Relaxed structures: In0.625Ga0.375As0.6875P0.3125/AlAs on In0.05Ga0.95As(001)

Each layer is strained to the substrate's lattice, and an alloy is one quasirandom cell.

Bulk In0.625Ga0.375As0.6875P0.3125, strained in its (001) plane (11 As, 6 Ga, 10 In and 5 P atoms), relaxed in r2SCAN+rVV10:
32
Lattice="8.0228 0 0 0 8.0228 0 0 0 12.0913" pbc="T T T"
Ga 4.01 4.106 0.626
Ga 0 4.05 0.681
In 4.005 7.938 0.659
Ga 0.004 7.978 0.695
As 2.014 4.048 2.057
As 6.008 4.047 2.056
As 1.903 8 2.177
As 6.118 8 2.178
In 1.973 2.045 3.729
In 6.054 2.052 3.74
In 1.928 5.985 3.773
In 6.103 5.977 3.781
As 4.008 1.985 5.327
As 4.011 6.028 5.268
P 0.011 5.92 5.399
As 0.01 2.108 5.452
In 3.969 4.041 6.89
Ga 0.047 4.101 6.872
In 0.001 7.946 6.911
In 4.011 7.98 6.942
P 1.899 4.124 8.345
As 6.123 4.117 8.34
P 2.001 7.908 8.463
P 6.021 7.904 8.462
In 1.957 2.038 9.788
In 6.058 1.996 9.828
Ga 2.011 5.98 9.834
Ga 6.004 6.015 9.871
P 4.001 5.922 11.182
As 0.004 6.017 11.296
As 3.998 2.105 11.36
As 0.009 1.996 11.476

A superlattice of the two layers (24 Al, 42 As, 9 Ga, 15 In and 6 P atoms), relaxed in r2SCAN:
96
Lattice="8.0228 0 0 0 8.0228 0 0 0 35.1097" pbc="T T T"
Ga 8.02 0.007 0.644
Ga 0.001 4.001 0.64
Ga 4.013 4.009 0.65
In 4.023 8.019 0.718
As 1.999 3.998 2.046
As 6.027 3.998 2.048
As 1.878 0.006 2.16
As 6.154 0.006 2.186
In 1.924 5.98 3.721
In 6.11 5.966 3.74
In 1.956 2.036 3.754
In 6.075 2.05 3.773
As 4.009 6.027 5.225
As 4.007 1.98 5.325
P 0.016 5.917 5.368
As 0.014 2.109 5.484
In 3.969 4.048 6.868
Ga 0.05 4.117 6.869
In 0.002 7.931 6.901
In 4.011 7.966 6.925
P 1.903 4.129 8.331
As 6.122 4.123 8.325
P 2.003 7.905 8.449
P 6.021 7.902 8.449
In 1.953 2.04 9.772
In 6.062 1.998 9.813
Ga 2.01 5.979 9.818
Ga 6.006 6.016 9.857
P 4 5.918 11.152
As 3.997 2.115 11.339
As 0.006 6.019 11.283
As 0.01 1.997 11.473
Ga 4.009 4.117 12.698
In 3.995 7.934 12.701
Ga 8.022 4.058 12.767
Ga 0.008 7.972 12.784
As 2.019 4.072 14.14
As 6.001 4.071 14.137
As 6.09 7.983 14.226
As 1.925 7.982 14.25
In 2.002 2.045 15.767
In 6.019 2.039 15.759
In 1.953 5.993 15.886
In 6.068 6 15.875
As 4.013 2.015 17.412
As 8.019 2.029 17.418
As 4.013 6.015 17.454
P 8.018 6.006 17.482
Al 4.011 0.012 18.812
Al 4.012 4.006 18.824
Al 8.02 4.047 18.805
Al 8.021 7.998 18.771
As 1.994 0.003 20.206
As 6.027 0.003 20.207
As 1.999 4.014 20.221
As 6.021 4.014 20.224
Al 1.996 2.005 21.622
Al 6.025 2.005 21.624
Al 2.005 6.022 21.624
Al 6.016 6.023 21.626
As 0 2.006 23.043
As 4.01 2.005 23.025
As 0 6.019 23.037
As 4.01 6.02 23.034
Al 0 0 24.449
Al 4.011 0.003 24.439
Al 0 4.014 24.448
Al 4.011 4.01 24.439
As 2.009 0.001 25.852
As 6.013 0.001 25.852
As 2.008 4.011 25.856
As 6.014 4.011 25.856
Al 2.009 2.003 27.264
Al 6.014 2.003 27.265
Al 2.009 6.02 27.263
Al 6.014 6.02 27.263
As 0.001 1.995 28.667
As 4.011 2.003 28.682
As 0.001 6.025 28.667
As 4.011 6.018 28.68
Al 0.001 4.01 30.057
Al 4.011 4.011 30.088
Al 0.001 8.021 30.093
Al 4.012 8.02 30.096
As 1.989 4.011 31.479
As 6.035 4.011 31.476
As 2.006 8.02 31.511
As 6.018 8.02 31.509
Al 1.997 2.018 32.904
Al 6.029 2.019 32.9
Al 1.993 6.002 32.909
Al 6.033 6 32.905
As 0 2.003 34.325
As 4.015 2.079 34.275
As 4.015 5.937 34.275
As -0.001 6.016 34.34
